Relaxed point defects in In2SiO5 (P21/c)

Each is one defect in a periodic cell, named by the atoms that it adds and removes. Nearby atoms may have rearranged, and its site needn't be the most stable one. Unless it was free, the lattice is the bulk crystal's, which may come from another functional.

Si in place of one O atom (In32O79Si17, charge +6), loosely relaxed in r2SCAN:
128
Lattice="7.533 -6.5627 6.6817 7.533 6.5627 6.6817 -2.6108 0 12.6894" pbc="T T T"
In 0.665 0.842 3.202
O 2.725 -2.4 3.504
O 2.651 0.856 4.028
In 3.615 -0.858 4.852
O 5.703 -0.238 5.093
In 3.423 2.486 5.09
O 0.111 0.603 5.271
O 4.165 -2.476 6.167
O 1.997 -0.979 6.445
Si 0.393 -0.585 6.381
Si 5.808 0.771 6.389
O 6.657 2.139 6.374
In 6.263 -2.377 6.519
In 6.256 4.298 6.469
O 6.74 -4.493 6.581
O 4.202 1.088 6.656
O 6.361 -0.319 7.47
O 0.277 0.379 7.741
In 2.837 -2.429 7.973
In 2.442 0.944 8.133
O 5.323 3.72 8.344
O 5.78 -2.552 8.74
O 8.682 -3.804 8.8
O 8.622 -0.933 8.837
O 8.367 2.774 8.857
O 3.331 -0.72 9.083
In 5.324 -0.499 9.206
O 3.736 -4.006 9.453
O 3.502 2.378 9.498
Si 8.923 -2.421 9.587
O 1.332 -2.337 9.613
Si 5.121 2.746 9.628
O 6.167 -5.148 9.702
O 6.047 1.396 9.701
Si 5.341 -3.772 9.755
In 8.167 1.013 10.036
O 1.354 0.866 10.094
Si 8.625 3.861 10.067
O 7.762 5.216 10.051
O 10.435 -2.463 10.185
O 10.196 0.735 10.497
O 7.919 -2.506 10.827
O 5.385 3.78 10.839
In 2.126 -0.863 11.028
O 5.613 -3.001 11.239
O 8.428 2.788 11.342
In 11.342 -0.768 11.417
O 5.361 -0.646 11.405
In 2.02 2.396 11.354
Si 6.699 -1.701 11.539
O 7.706 -0.224 11.719
O -1.199 0.55 11.733
In 10.783 2.42 11.798
O 3.216 0.698 12.095
O 2.792 -2.522 12.15
Si 4.725 0.419 12.63
O 11.711 -2.375 12.682
O 0.693 -1.107 12.658
Si -0.867 -0.63 12.8
O 5.549 1.794 12.757
In 4.892 4.066 12.859
O 7.015 4.645 13.033
O 5.33 -4.722 13.163
In 4.577 -2.749 13.159
O 7.064 -1.989 13.16
O 11.784 1.026 13.217
In 7.417 -4.297 13.314
Si 8.085 -0.618 13.292
Si 13.412 0.699 13.26
In 7.5 2.522 13.262
O 9.66 -0.836 13.412
O 0.987 2.363 13.359
O 9.507 -3.958 13.521
O 9.573 2.453 13.72
O 4.696 -0.696 13.841
O -0.813 0.175 14.231
In 1.485 -2.356 14.252
O 7.621 0.526 14.289
O 13.805 -0.368 14.415
O 3.813 3.244 14.506
In 10.599 -2.423 14.609
O 3.42 -3.246 14.745
In 1.166 0.937 14.82
In 10.366 0.922 14.896
O 6.869 -3.617 15.237
O 6.79 2.914 15.191
O 2.141 -0.775 15.399
O 11.174 -0.751 15.772
In 4.228 -0.828 16.036
Si 3.891 2.579 16.011
O 4.764 -5.238 16.11
O 8.922 -2.092 16.139
O 4.819 1.233 16.122
Si 3.722 -3.993 16.187
O 2.313 2.157 16.214
Si 7.345 -2.515 16.349
In 6.9 0.941 16.319
Si 7.241 3.949 16.346
In 6.846 -5.56 16.351
O 6.409 -1.165 16.367
In 13.203 -0.872 16.396
O 6.464 5.359 16.403
O 9.016 0.848 16.803
O 4.247 3.799 17.019
O 4.109 -2.711 17.104
In 10.027 -0.823 17.603
O 7.205 2.856 17.631
O 7.429 -3.499 17.67
O 12.135 -0.253 18.172
In 9.322 2.383 18.178
O 10.323 -2.415 18.874
O 6.258 0.494 19.004
O 5.759 -2.126 19.279
In 6.336 -4.161 19.411
O 5.734 4.611 19.437
O 10.353 0.927 19.527
In 6.155 2.512 19.466
Si 11.958 0.517 19.593
Si 6.51 -0.828 19.855
O 8.132 -0.927 20.054
O 8.229 2.433 20.186
O 12.216 -0.658 20.684
In 9.37 -2.454 20.919
In 8.985 0.828 21.308
O 9.843 -0.845 22.211
In 11.893 -0.835 22.794
O 9.767 1.969 23.126
O 10.891 -0.329 24.646

Si in place of one O atom (In32O79Si17, charge -2), loosely relaxed in r2SCAN:
128
Lattice="7.533 -6.5627 6.6817 7.533 6.5627 6.6817 -2.6108 0 12.6894" pbc="T T T"
O 1.614 0.072 1.587
O 2.698 -2.257 3.317
In 0.615 0.849 3.269
O 2.657 0.764 4.046
In 3.616 -0.887 4.831
In 3.189 2.468 5.151
O 5.826 -0.325 5.264
O 0.078 0.43 5.293
O 4.131 -2.499 6.006
O 6.573 -4.534 6.514
In 6.216 -2.304 6.509
Si 0.392 -0.629 6.482
O 2.026 -0.962 6.589
Si 5.76 0.667 6.587
O 4.156 1.019 6.623
O 6.684 1.99 6.597
In 6.252 4.192 6.551
O 2.04 2.482 7.09
O 6.114 -0.453 7.714
O 0.218 0.379 7.755
In 3.024 -2.455 8.04
In 2.521 0.77 8.186
O 5.236 -2.932 8.374
O 5.336 3.685 8.415
O 8.2 -3.765 8.946
O 8.338 2.746 8.908
O 3.543 -0.779 9.224
O 3.577 2.343 9.525
O 6.03 -5.33 9.622
O 1.387 -2.231 9.606
Si 5.165 -3.97 9.673
In 5.635 -0.988 9.715
Si 5.205 2.666 9.694
O 6.059 1.307 9.755
O 7.755 -1.301 9.98
O 1.361 0.826 10.029
In 8.179 0.853 9.986
Si 8.633 3.909 10.011
O 7.66 5.194 9.996
Si 8.616 -2.672 10.07
O 10.224 -2.317 10.174
O 10.243 0.78 10.594
O 5.561 -2.948 10.845
O 5.453 3.736 10.887
In 2.204 -0.775 11.099
In 2.186 2.505 11.152
O 8.524 -3.637 11.399
O 8.598 2.996 11.382
In 11.175 -0.862 11.464
O 5.293 -0.533 11.693
O -1.392 0.341 11.697
O 13.305 -0.281 11.833
In 10.735 2.428 11.783
O 7.816 0.527 12.063
O 3.216 0.821 12.144
O 2.908 -2.43 12.199
O 11.719 -2.478 12.709
O 0.673 -1.113 12.687
Si 4.694 0.537 12.745
In 4.979 -2.39 12.882
Si -0.919 -0.694 12.854
O 5.379 -4.575 12.956
O 5.476 1.941 12.973
In 4.976 4.108 12.975
In 7.495 -4.213 13.148
O 7.068 4.562 13.145
O 7.107 -1.959 13.169
O 9.621 -1.029 13.204
Si 8.02 -0.64 13.178
Si 13.262 0.642 13.194
Si 0.831 2.307 13.163
In 7.568 2.388 13.18
O 11.656 1.006 13.25
O 9.603 2.518 13.801
O 4.618 -0.455 14.037
In 1.713 -2.324 14.208
O 13.646 -0.463 14.309
O 7.933 0.329 14.521
O 3.798 -3.004 14.649
In 10.551 -2.476 14.643
O 3.883 3.547 14.799
In 10.103 0.835 14.93
In 1.295 0.891 14.947
O 6.942 -3.692 15.091
O 6.988 2.813 15.209
O 2.199 -0.845 15.584
O 11.013 -0.825 15.799
O 4.68 -5.243 16.044
Si 3.768 -3.896 16.032
In 4.273 -0.826 16.098
O 4.786 1.322 16.159
Si 3.846 2.651 16.185
O 6.412 5.289 16.245
Si 7.21 -2.637 16.294
O 6.393 -1.228 16.26
In 6.889 0.93 16.338
O 11.066 2.298 16.342
Si 7.316 3.951 16.325
In 6.805 -5.574 16.362
O 8.85 -2.34 16.413
In 13.103 -0.924 16.396
O 2.321 2.168 16.487
O 8.96 0.846 16.917
O 4.087 -2.741 17.137
O 4.251 3.833 17.232
O 6.78 -3.639 17.484
O 7.287 2.999 17.675
In 9.89 -0.796 17.788
O 12.066 -0.152 18.135
In 9.458 2.466 18.132
O 6.298 0.549 18.373
O 10.582 -2.345 18.916
O 8.281 -0.913 19.336
O 5.702 -1.892 19.448
In 6.012 -4.19 19.453
Si 6.676 -0.603 19.465
Si 11.995 0.659 19.548
In 6.22 2.397 19.516
O 5.732 4.491 19.517
O 10.39 1.056 19.604
O 8.296 2.551 20.116
O 12.315 -0.505 20.65
O 6.657 0.31 20.847
In 9.286 -2.32 20.876
In 8.793 0.918 21.315
O 9.739 -0.747 22.117
In 11.817 -0.865 22.74
O 9.711 2.264 22.817

Si in place of one O atom (In32O79Si17, charge +3, atomic moments summing to 0.7 μB), relaxed in r2SCAN:
128
Lattice="7.533 -6.5627 6.6817 7.533 6.5627 6.6817 -2.6108 0 12.6894" pbc="T T T"
O 1.587 0.35 1.469
O 2.73 -2.324 3.377
In 0.643 0.903 3.396
O 2.695 0.815 3.937
In 3.684 -0.816 4.766
In 3.184 2.447 5.161
O 0.01 0.394 5.368
O 4.152 -2.471 5.951
O 4.157 0.932 6.45
O 6.619 -4.519 6.495
In 6.206 -2.323 6.495
O 2.024 -1.003 6.521
Si 0.394 -0.709 6.481
Si 5.796 0.661 6.505
O 6.625 2.044 6.613
In 6.273 4.238 6.561
O 1.967 2.442 6.985
O 6.144 -0.447 7.649
O 0.298 0.298 7.807
In 3.039 -2.475 7.934
In 2.548 0.708 8.034
O 5.241 -2.932 8.372
O 5.741 3.83 8.634
O 8.475 -3.737 8.879
O 8.435 2.731 8.852
O 3.529 -0.808 9.08
O 3.704 2.296 9.074
O 1.386 -2.233 9.552
Si 5.272 2.631 9.59
Si 5.122 -3.865 9.723
In 5.565 -0.839 9.694
In -0.61 0.799 9.658
O 6.137 1.282 9.696
O 6.067 -5.183 9.791
O 7.686 -1.317 9.945
In 8.214 0.838 10.004
Si 8.646 3.872 10.006
O 7.74 5.218 10.026
Si 8.536 -2.671 10.113
O 1.537 0.864 10.196
O 10.16 -2.368 10.419
O 10.224 0.767 10.648
O 5.351 -2.683 10.854
In 2.293 -0.927 11.008
O 4.859 3.331 11.012
In 2.912 2.138 11.097
O 8.243 -3.708 11.328
O 8.486 2.881 11.319
O 4.255 0.143 11.437
In 11.172 -0.786 11.657
O -1.125 0.573 11.698
In 10.731 2.482 11.726
O 13.402 -0.365 11.901
O 7.538 0.37 12.023
O 2.848 -2.495 12.26
O 11.718 -2.498 12.825
O 0.764 -0.966 12.812
Si -0.844 -0.605 12.823
O 5.35 -4.663 12.913
In 4.892 -2.507 12.921
Si 4.425 0.702 13.003
In 4.968 4.083 13.03
O 2.891 1.333 13.134
O 5.453 1.94 13.149
O 7.057 4.489 13.128
In 7.44 -4.269 13.241
O 9.513 -1.044 13.186
Si 7.891 -0.701 13.193
Si 13.303 0.667 13.188
O 11.676 0.963 13.177
In 7.54 2.291 13.193
O 7.007 -2.069 13.271
O 9.598 2.49 13.721
O 4.716 -0.596 13.919
In 1.698 -2.429 14.27
O 13.762 -0.355 14.339
O 7.851 0.323 14.493
In 10.426 -2.471 14.6
In 1.215 0.84 14.585
O 3.829 -3.061 14.698
O 3.819 3.588 14.755
In 10.077 0.847 14.87
O 6.958 2.793 15.247
O 6.998 -3.817 15.482
O 2.2 -0.792 15.46
O 11.143 -0.778 15.667
In 4.277 -0.94 16.039
O 4.727 1.243 16.034
O 4.758 -5.322 16.086
Si 3.836 -3.985 16.074
Si 3.885 2.621 16.108
O 8.963 -2.157 16.204
In 13.214 -0.804 16.317
In 6.855 0.905 16.347
O 2.246 2.315 16.256
Si 7.329 3.921 16.345
O 6.405 5.258 16.346
Si 7.405 -2.573 16.416
O 6.424 -1.285 16.397
O 11.062 2.265 16.378
O 8.943 0.825 16.842
O 4.21 -2.822 17.155
O 4.279 3.742 17.213
In 10.105 -0.726 17.562
O 7.344 3.003 17.72
O 3.293 -0.334 17.871
O 7.56 -3.323 18.028
In 9.455 2.39 18.133
O 12.2 -0.501 18.199
O 6.146 0.615 18.415
O 10.061 -2.541 18.703
O 8.102 -0.949 18.967
Si 8.481 -2.523 19.163
O 5.725 -1.984 19.441
Si 6.522 -0.572 19.442
O 10.4 0.821 19.405
Si 12.025 0.526 19.518
In 6.222 2.489 19.49
O 5.779 4.627 19.46
In 6.044 -4.266 19.583
O 8.347 2.435 20.133
O 12.32 -0.56 20.688
O 6.763 0.13 20.887
In 8.788 0.841 21.406
In 9.04 -2.728 21.566
O 9.66 -0.849 22.244
In 11.785 -0.913 22.75
O 9.77 2.188 22.844

Si in place of one O atom (In32O79Si17, charge +5, atomic moments summing to 0.7 μB), loosely relaxed in r2SCAN:
128
Lattice="7.533 -6.5627 6.6817 7.533 6.5627 6.6817 -2.6108 0 12.6894" pbc="T T T"
In 0.661 0.822 3.198
O 2.704 -2.42 3.497
O 2.651 0.86 4.016
In 3.596 -0.862 4.834
O 5.687 -0.229 5.102
In 3.421 2.48 5.095
O 0.131 0.602 5.274
O 4.148 -2.489 6.109
Si 0.406 -0.572 6.399
Si 5.804 0.761 6.412
O 6.657 2.13 6.399
O 6.745 -4.523 6.533
In 6.249 -2.401 6.484
O 2.014 -0.958 6.474
In 6.247 4.291 6.477
O 4.202 1.097 6.661
O 6.351 -0.355 7.46
O 0.283 0.409 7.74
In 2.907 -2.438 7.98
In 2.489 0.914 8.139
O 5.307 3.722 8.349
O 5.661 -2.71 8.565
O 8.642 -3.817 8.813
O 8.676 -0.98 8.816
O 8.362 2.747 8.851
O 3.431 -0.728 9.1
In 5.468 -0.626 9.284
O 3.69 -4.08 9.484
O 3.477 2.403 9.514
Si 8.938 -2.449 9.612
O 1.367 -2.308 9.611
Si 5.103 2.747 9.638
O 6.151 -5.202 9.704
Si 5.31 -3.831 9.701
O 6.007 1.4 9.706
In 8.125 0.978 10.01
O 7.748 5.2 10.028
O 10.474 -2.494 10.148
O 1.388 0.845 10.096
Si 8.608 3.841 10.056
O 10.183 0.73 10.472
O 5.373 3.789 10.846
O 8.019 -2.509 10.922
In 2.196 -0.848 11.041
O 5.6 -2.965 11.113
O 8.401 2.774 11.329
Si 6.68 -1.615 11.388
In 11.335 -0.776 11.394
In 2.011 2.398 11.366
O 5.228 -0.648 11.634
O 7.665 -0.151 11.746
O -1.17 0.54 11.724
In 10.767 2.414 11.762
O 2.831 -2.504 12.158
O 3.141 0.755 12.25
O 11.698 -2.368 12.68
O 0.707 -1.125 12.65
Si -0.849 -0.643 12.791
Si 4.666 0.469 12.761
O 5.514 1.842 12.829
In 4.901 4.085 12.874
O 7.031 4.654 13.04
O 5.347 -4.669 13.11
In 4.657 -2.64 13.129
O 7 -1.976 13.085
Si 13.396 0.687 13.233
O 11.765 1.01 13.189
In 7.435 -4.253 13.274
Si 8.031 -0.631 13.291
In 7.5 2.516 13.262
O 9.61 -0.861 13.419
O 0.957 2.384 13.378
O 9.518 -3.974 13.532
O 9.575 2.464 13.714
O 4.639 -0.621 14
In 1.524 -2.364 14.243
O -0.808 0.168 14.222
O 7.601 0.51 14.314
O 13.78 -0.379 14.394
O 3.822 3.286 14.547
In 10.575 -2.429 14.616
O 3.48 -3.23 14.702
In 1.179 0.933 14.809
In 10.313 0.895 14.875
O 6.882 -3.597 15.219
O 6.83 2.919 15.2
O 2.109 -0.787 15.429
O 11.154 -0.753 15.771
Si 3.895 2.595 16.041
O 4.78 -5.234 16.1
Si 3.737 -3.987 16.143
In 4.22 -0.81 16.087
O 8.917 -2.082 16.16
O 4.835 1.265 16.175
O 2.323 2.143 16.225
In 6.871 -5.558 16.336
In 6.907 0.942 16.34
Si 7.279 3.963 16.344
Si 7.344 -2.513 16.354
O 6.41 -1.167 16.409
In 13.183 -0.877 16.388
O 6.474 5.359 16.387
O 9.004 0.84 16.824
O 4.104 -2.717 17.089
O 4.241 3.816 17.05
In 10.022 -0.819 17.626
O 7.232 2.878 17.636
O 7.427 -3.527 17.658
O 12.131 -0.243 18.169
In 9.365 2.404 18.159
O 10.335 -2.419 18.89
O 6.262 0.49 19.015
O 5.76 -2.14 19.256
In 6.323 -4.177 19.416
O 5.734 4.609 19.436
O 10.37 0.95 19.523
In 6.164 2.513 19.459
Si 11.98 0.557 19.578
Si 6.53 -0.853 19.837
O 8.16 -0.93 19.992
O 8.244 2.442 20.168
O 12.239 -0.617 20.676
In 9.367 -2.447 20.925
In 8.985 0.832 21.282
O 9.848 -0.829 22.194
In 11.901 -0.83 22.785
O 9.769 1.991 23.065
O 10.879 -0.335 24.622

Si in place of one In atom (In31O80Si17, charge +1), loosely relaxed in r2SCAN:
128
Lattice="7.533 -6.5627 6.6817 7.533 6.5627 6.6817 -2.6108 0 12.6894" pbc="T T T"
O 2.733 -2.287 3.245
In 0.632 0.916 3.322
O 2.655 0.803 3.951
In 3.665 -0.841 4.706
In 3.172 2.488 5.112
O 5.848 -0.346 5.195
O 0.016 0.404 5.316
O 4.161 -2.488 5.898
O 6.7 -4.573 6.522
In 6.238 -2.374 6.503
O 2.056 -0.991 6.452
Si 0.436 -0.666 6.452
Si 5.791 0.655 6.519
O 6.744 1.985 6.491
In 6.278 4.153 6.523
O 4.195 1.057 6.579
O 2.031 2.511 7.084
O 6.156 -0.455 7.66
O 0.347 0.333 7.775
In 3.01 -2.437 7.883
In 2.573 0.823 8.182
O 5.192 -2.956 8.333
O 5.312 3.624 8.415
O 8.341 2.732 8.836
O 8.384 -3.738 8.903
O 3.52 -0.796 9.063
O 1.368 -2.253 9.548
In -0.667 0.847 9.633
O 6.049 -5.263 9.669
Si 5.119 -3.925 9.673
In 5.569 -0.888 9.697
O 3.551 2.318 9.689
Si 5.183 2.652 9.735
O 6.068 1.299 9.781
Si 8.658 3.897 9.943
O 7.751 5.249 9.855
O 7.678 -1.31 9.981
In 8.193 0.841 9.982
Si 8.588 -2.652 10.117
O 1.426 0.792 10.175
O 10.168 -2.3 10.394
O 10.261 0.743 10.609
O 5.428 -2.799 10.817
O 5.443 3.781 10.881
In 2.327 -0.895 11.009
In 2.006 2.448 11.304
O 8.574 2.965 11.306
O 8.343 -3.703 11.365
O 4.44 -0.259 11.495
In 11.056 -0.842 11.67
O -1.202 0.548 11.678
In 10.748 2.435 11.738
O 7.659 0.456 12.051
O 2.865 -2.512 12.225
O 0.748 -1.071 12.645
O 11.729 -2.488 12.757
Si -0.811 -0.597 12.774
In 4.905 -2.404 12.866
Si 4.379 0.66 12.863
O 2.777 1.117 12.886
O 5.352 1.968 12.916
In 4.99 4.115 12.937
O 5.366 -4.607 12.964
Si 13.297 0.664 13.137
O 7.088 4.534 13.146
In 7.473 -4.227 13.224
O 7.008 -1.992 13.193
Si 7.918 -0.651 13.224
O 11.681 1.014 13.23
In 7.522 2.348 13.156
O 9.535 -1.021 13.288
O 9.579 2.484 13.739
O 4.713 -0.487 13.972
O -0.76 0.435 14.101
In 1.677 -2.351 14.19
O 13.664 -0.485 14.229
O 7.833 0.351 14.529
O 3.521 3.444 14.598
O 3.81 -2.975 14.671
In 10.59 -2.476 14.674
In 1.305 1.079 14.731
In 10.084 0.851 14.929
O 6.908 2.813 15.181
O 7.014 -3.777 15.325
O 2.179 -0.716 15.403
O 11.086 -0.78 15.777
O 4.733 -5.281 16.002
Si 3.802 -3.94 16.015
In 4.26 -0.887 16.033
O 4.721 1.336 16.063
Si 3.72 2.632 16.057
In 13.167 -0.895 16.34
Si 7.299 3.932 16.295
O 6.373 5.269 16.294
Si 7.354 -2.634 16.435
O 8.98 -2.276 16.389
O 6.419 -1.308 16.359
In 6.833 0.916 16.356
O 2.227 2.108 16.385
O 11.048 2.251 16.376
O 8.929 0.789 16.907
O 4.154 -2.805 17.131
O 4.14 3.836 17.076
O 7.263 2.96 17.645
In 9.975 -0.788 17.727
O 7.401 -3.558 17.827
In 9.438 2.405 18.118
O 12.098 -0.308 18.181
O 6.484 0.463 18.451
O 10.394 -2.419 19.044
O 5.757 -1.998 19.454
O 8.349 -1.219 19.496
Si 6.752 -0.722 19.544
Si 12.008 0.606 19.547
O 10.388 0.945 19.545
In 6.26 2.401 19.483
O 5.782 4.63 19.486
In 6.258 -4.13 19.565
O 8.316 2.475 20.11
O 8.479 -3.61 20.475
Si 9.468 -2.289 20.509
O 12.327 -0.562 20.664
O 6.723 0.177 20.915
In 8.8 0.813 21.327
O 9.696 -1.081 21.655
In 11.729 -0.862 22.698
O 9.76 2.158 22.771
O 10.618 -0.244 24.417

In in place of one O atom (In33O79Si16, charge +1), loosely relaxed in r2SCAN:
128
Lattice="7.533 -6.5627 6.6817 7.533 6.5627 6.6817 -2.6108 0 12.6894" pbc="T T T"
O 1.541 0.482 1.48
O 2.655 -2.219 3.275
In 0.491 0.872 3.382
O 2.556 0.936 4.075
In 3.632 -0.771 4.677
O 5.852 -0.332 5.266
O -0.08 0.35 5.333
In 3.298 2.488 5.32
O 4.111 -2.425 5.899
In 6.176 -2.308 6.482
O 2.018 -0.939 6.522
Si 0.374 -0.675 6.48
O 6.622 -4.522 6.568
Si 5.808 0.673 6.582
O 6.688 2.031 6.582
In 6.302 4.254 6.56
O 4.192 1.012 6.66
O 1.996 2.523 7.053
O 6.187 -0.444 7.704
O 0.269 0.366 7.763
In 2.998 -2.41 7.936
In 2.528 0.785 8.145
O 5.179 -2.92 8.328
O 5.396 3.709 8.432
O 8.538 -3.711 8.9
O 8.33 2.742 8.861
O 3.521 -0.767 9.189
O 3.561 2.353 9.447
O 1.334 -2.179 9.513
O 5.974 -5.277 9.606
Si 5.065 -3.944 9.639
In -0.722 0.833 9.62
In 5.612 -0.965 9.667
Si 5.192 2.678 9.68
O 6.037 1.313 9.784
O 7.666 5.229 9.912
O 7.704 -1.307 9.989
In 8.172 0.864 10
Si 8.601 3.911 9.97
O 1.361 0.822 10.081
Si 8.498 -2.681 10.208
O 10.081 -2.449 10.609
O 10.257 0.811 10.611
O 5.398 -2.892 10.8
O 5.357 3.755 10.891
In 2.23 -0.864 10.992
In 2.081 2.535 11.019
O 8.009 -3.757 11.303
O 8.547 2.983 11.331
In 11.166 -0.822 11.539
O 5.19 -0.543 11.659
O -1.133 0.546 11.703
O 13.344 -0.252 11.841
In 10.713 2.47 11.77
O 3.166 0.953 12.049
O 7.756 0.485 12.071
O 2.84 -2.433 12.239
Si 4.696 0.614 12.635
In 4.929 -2.419 12.821
O 11.757 -2.388 12.815
O 0.772 -0.973 12.866
Si -0.838 -0.542 12.901
O 5.491 1.97 12.913
O 5.358 -4.616 12.996
In 4.922 4.084 12.961
Si 7.96 -0.64 13.232
Si 13.274 0.675 13.206
O 11.665 1.033 13.222
In 7.564 2.384 13.188
O 7.046 4.522 13.196
In 7.435 -4.234 13.263
O 7.019 -1.963 13.289
O 9.568 -1.003 13.279
O 9.592 2.523 13.755
O 4.347 -0.296 13.971
In 2.242 0.423 14.029
O 13.657 -0.43 14.32
In 1.681 -2.555 14.387
O 7.837 0.366 14.539
O 3.981 -2.938 14.68
In 10.569 -2.431 14.658
O 3.781 3.449 14.752
In 10.058 0.846 14.911
In 0.565 2.082 14.999
O 6.918 2.807 15.227
O 6.942 -3.774 15.37
O 2.293 -1.016 15.627
O 11.034 -0.766 15.799
O 4.701 -5.308 16.033
Si 3.864 -3.92 16
In 4.34 -0.914 16.158
O 4.734 1.277 16.174
Si 3.802 2.625 16.191
O 8.95 -2.285 16.326
O 10.982 2.306 16.314
Si 7.279 3.957 16.309
O 6.348 5.284 16.279
Si 7.329 -2.624 16.444
O 6.437 -1.27 16.37
In 13.094 -0.914 16.379
In 6.859 0.957 16.384
O 2.266 2.225 16.559
O 8.923 0.832 16.924
O 4.26 -2.865 17.184
O 4.27 3.816 17.214
O 7.306 3.048 17.691
In 9.92 -0.788 17.755
O 7.422 -3.492 17.875
In 9.445 2.431 18.149
O 12.025 -0.241 18.173
O 6.267 0.559 18.427
O 10.408 -2.519 18.89
O 8.274 -0.929 19.28
In 6.068 -4.127 19.407
O 5.722 -1.956 19.421
Si 6.663 -0.622 19.479
In 6.205 2.464 19.484
O 5.812 4.657 19.538
Si 11.975 0.618 19.57
O 10.377 1.032 19.618
O 8.261 2.471 20.1
In 9.203 -2.331 20.69
O 12.245 -0.578 20.658
O 6.681 0.185 20.912
In 8.766 0.843 21.323
O 9.641 -0.842 22.14
In 11.724 -0.912 22.722
O 9.758 2.348 22.677

In in place of one O atom (In33O79Si16, charge +3), loosely relaxed in r2SCAN:
128
Lattice="7.533 -6.5627 6.6817 7.533 6.5627 6.6817 -2.6108 0 12.6894" pbc="T T T"
O 2.698 -2.209 3.227
In 0.634 0.804 3.266
O 2.659 0.823 3.944
In 3.639 -0.902 4.706
O 5.8 -0.326 5.192
In 3.389 2.282 5.199
O 0.065 0.403 5.328
O 4.132 -2.505 5.946
O 2.062 -1.031 6.413
Si 0.46 -0.717 6.445
In 6.141 -2.47 6.55
O 6.678 -4.61 6.594
Si 5.828 0.601 6.556
O 6.721 1.954 6.586
In 6.226 4.157 6.573
O 4.226 0.983 6.687
O 2.038 2.469 7.047
O 6.21 -0.571 7.64
O 0.379 0.245 7.82
In 2.968 -2.366 7.923
In 2.595 0.908 8.332
O 5.099 3.57 8.339
O 5.154 -2.944 8.41
O 8.224 -3.752 8.83
Si 8.751 -2.218 8.883
O 8.271 2.82 8.854
O 3.505 -0.764 9.121
O 1.41 -2.244 9.623
O 10.206 -2.158 9.596
O 6.078 -5.251 9.745
In 5.536 -0.797 9.683
In -0.679 0.803 9.677
O 6.057 1.32 9.709
Si 5.106 2.651 9.712
Si 5.165 -3.907 9.75
O 7.759 -1.27 9.819
O 3.523 2.222 9.812
O 7.695 5.252 9.95
In 8.198 1.017 10.022
Si 8.645 3.94 9.976
O 1.374 0.787 10.255
O 10.246 0.771 10.641
O 5.47 3.787 10.825
O 5.666 -2.777 10.863
In 2.344 -0.861 11.115
In 11.201 -0.932 11.321
O 8.611 2.973 11.327
In 7.896 -2.821 11.366
O 4.548 -0.337 11.544
In 1.909 2.41 11.453
O -1.236 0.395 11.677
O 13.306 -0.313 11.901
In 10.753 2.359 11.876
O 7.62 0.52 12.04
O 2.893 -2.486 12.309
O 11.687 -2.509 12.574
O 0.754 -1.035 12.776
Si -0.845 -0.691 12.83
O 9.478 -1.209 12.894
Si 4.474 0.641 12.884
O 2.862 1.003 12.898
O 5.396 1.979 12.909
In 4.94 4.145 12.902
O 5.358 -4.575 12.955
In 4.897 -2.39 12.971
O 6.995 -1.866 13.13
O 7.062 4.53 13.139
Si 7.999 -0.564 13.19
In 7.523 2.412 13.165
Si 13.27 0.61 13.265
In 7.438 -4.488 13.415
O 11.683 1.027 13.376
O 0.744 2.515 13.439
O 9.578 2.526 13.806
O 4.806 -0.468 14.032
O -0.902 0.328 14.147
In 1.712 -2.355 14.274
O 13.663 -0.511 14.38
In 10.49 -2.38 14.541
O 8.072 0.291 14.558
In 1.306 0.925 14.636
O 3.867 3.563 14.732
O 3.876 -2.926 14.822
In 10.153 0.99 15.089
O 7.016 2.76 15.222
O 6.946 -3.802 15.318
O 2.211 -0.734 15.469
O 11.026 -0.777 15.745
O 4.744 -5.269 16.124
In 4.291 -0.863 16.086
O 4.767 1.304 16.128
Si 3.837 2.635 16.102
Si 3.854 -3.908 16.159
O 2.234 2.231 16.173
O 8.934 -2.323 16.31
O 6.428 -1.28 16.306
In 6.897 0.896 16.342
Si 7.35 3.902 16.34
O 6.404 5.223 16.29
Si 7.315 -2.636 16.402
In 13.087 -0.889 16.414
O 11.106 2.313 16.576
O 8.958 0.807 16.983
O 4.166 3.778 17.218
O 4.277 -2.785 17.288
In 9.915 -0.899 17.714
O 7.295 2.962 17.698
O 7.233 -3.511 17.794
O 11.997 -0.257 18.209
In 9.448 2.407 18.219
O 6.311 0.478 18.389
O 10.435 -2.519 18.939
O 8.409 -0.946 19.38
In 6.212 -4.361 19.472
Si 6.874 -0.483 19.53
In 6.228 2.435 19.508
O 5.745 4.564 19.509
Si 11.97 0.635 19.6
O 10.401 1.08 19.719
O 6.007 -1.864 19.943
O 8.293 2.555 20.159
O 12.362 -0.512 20.691
In 9.336 -2.371 20.856
O 6.774 0.403 20.895
In 8.898 0.978 21.401
O 9.78 -0.765 22.131
In 11.817 -0.898 22.774
O 9.779 2.295 22.921
